Relaxed structures: Ru(0001) on S-ended Ti2SC(0001) (211 MAX structure)

The metal film is strained to fit the substrate, and the learned potential PET-MAD placed it. DFT then relaxed the substrate's upper half and the film's two nearest planes, with the rest of the film rigid.

The substrate's slab alone (18 C, 18 S and 36 Ti atoms), relaxed in r2SCAN+rVV10:
72
Lattice="-4.7932 -8.302 0 9.5863 0 0 0 0 29.0676" pbc="T T F"
Ti -3.196 -7.379 5.5
Ti -0.001 -7.379 5.5
Ti 3.195 -7.379 5.5
Ti -1.598 -4.612 5.5
Ti 1.597 -4.612 5.5
Ti 4.793 -4.612 5.5
Ti 0 -1.845 5.5
Ti 3.195 -1.845 5.5
Ti 6.39 -1.845 5.5
C -3.195 -5.534 6.503
C 0 -5.534 6.503
C 3.195 -5.534 6.503
C -1.598 -2.767 6.503
C 1.598 -2.767 6.503
C 4.793 -2.767 6.503
C 0 0 6.503
C 3.195 0 6.503
C 6.391 0 6.503
Ti -1.598 -6.457 7.686
Ti 1.598 -6.457 7.686
Ti 4.793 -6.457 7.686
Ti 0 -3.69 7.686
Ti 3.196 -3.69 7.686
Ti 6.391 -3.69 7.686
Ti 1.598 -0.922 7.686
Ti 4.793 -0.922 7.686
Ti 7.989 -0.922 7.686
S -3.195 -7.38 9.363
S 0 -7.38 9.363
S 3.196 -7.38 9.363
S -1.598 -4.612 9.363
S 1.598 -4.612 9.363
S 4.793 -4.612 9.363
S 0 -1.845 9.363
S 3.195 -1.845 9.363
S 6.391 -1.845 9.363
Ti -1.598 -6.457 11.053
Ti 1.598 -6.457 11.053
Ti 4.793 -6.457 11.053
Ti 0 -3.69 11.053
Ti 3.195 -3.69 11.053
Ti 6.391 -3.69 11.053
Ti 1.598 -0.922 11.053
Ti 4.793 -0.922 11.053
Ti 7.989 -0.922 11.053
C -3.196 -5.535 12.146
C 0 -5.535 12.146
C 3.195 -5.535 12.146
C -1.598 -2.768 12.146
C 1.597 -2.768 12.146
C 4.793 -2.768 12.146
C 0 0 12.146
C 3.195 0 12.146
C 6.391 0 12.146
Ti -3.196 -7.38 13.4
Ti -0.001 -7.38 13.4
Ti 3.195 -7.38 13.4
Ti -1.599 -4.612 13.4
Ti 1.597 -4.612 13.4
Ti 4.792 -4.612 13.4
Ti -0.001 -1.845 13.4
Ti 3.195 -1.845 13.4
Ti 6.39 -1.845 13.4
S -1.598 -6.457 14.904
S 1.597 -6.457 14.904
S 4.793 -6.457 14.904
S 0 -3.69 14.904
S 3.195 -3.69 14.904
S 6.391 -3.69 14.904
S 1.597 -0.922 14.904
S 4.793 -0.922 14.904
S 7.988 -0.922 14.904

The strained film alone (52 Ru atoms), relaxed in r2SCAN+rVV10:
52
Lattice="-4.7932 -8.302 0 9.5863 0 0 0 0 29.0676" pbc="T T F"
Ru -4.027 -8.186 17.2
Ru -1.446 -7.548 17.2
Ru 1.135 -6.909 17.2
Ru 3.716 -6.271 17.2
Ru 6.297 -5.632 17.2
Ru -0.708 -4.993 17.2
Ru 1.873 -4.355 17.2
Ru 4.454 -3.716 17.2
Ru 7.035 -3.077 17.2
Ru 0.029 -2.439 17.2
Ru 2.61 -1.8 17.2
Ru 5.191 -1.162 17.2
Ru 7.772 -0.523 17.2
Ru 4.085 -7.761 19.27
Ru -2.92 -7.122 19.27
Ru -0.339 -6.484 19.27
Ru 2.242 -5.845 19.27
Ru 4.822 -5.206 19.27
Ru -2.183 -4.568 19.27
Ru 0.398 -3.929 19.27
Ru 2.979 -3.291 19.27
Ru 5.56 -2.652 19.27
Ru 8.141 -2.013 19.27
Ru 1.135 -1.375 19.27
Ru 3.716 -0.736 19.27
Ru 6.297 -0.097 19.27
Ru -4.026 -8.186 21.415
Ru -1.445 -7.548 21.415
Ru 1.136 -6.909 21.415
Ru 3.717 -6.271 21.415
Ru 6.298 -5.632 21.415
Ru -0.707 -4.993 21.415
Ru 1.874 -4.355 21.415
Ru 4.454 -3.716 21.415
Ru 7.035 -3.077 21.415
Ru 0.03 -2.439 21.415
Ru 2.611 -1.8 21.415
Ru 5.192 -1.162 21.415
Ru 7.773 -0.523 21.415
Ru 4.086 -7.761 23.543
Ru -2.92 -7.122 23.543
Ru -0.339 -6.483 23.543
Ru 2.242 -5.845 23.543
Ru 4.823 -5.206 23.543
Ru -2.182 -4.568 23.543
Ru 0.399 -3.929 23.543
Ru 2.98 -3.29 23.543
Ru 5.561 -2.652 23.543
Ru 8.142 -2.013 23.543
Ru 1.136 -1.374 23.543
Ru 3.717 -0.736 23.543
Ru 6.298 -0.097 23.543
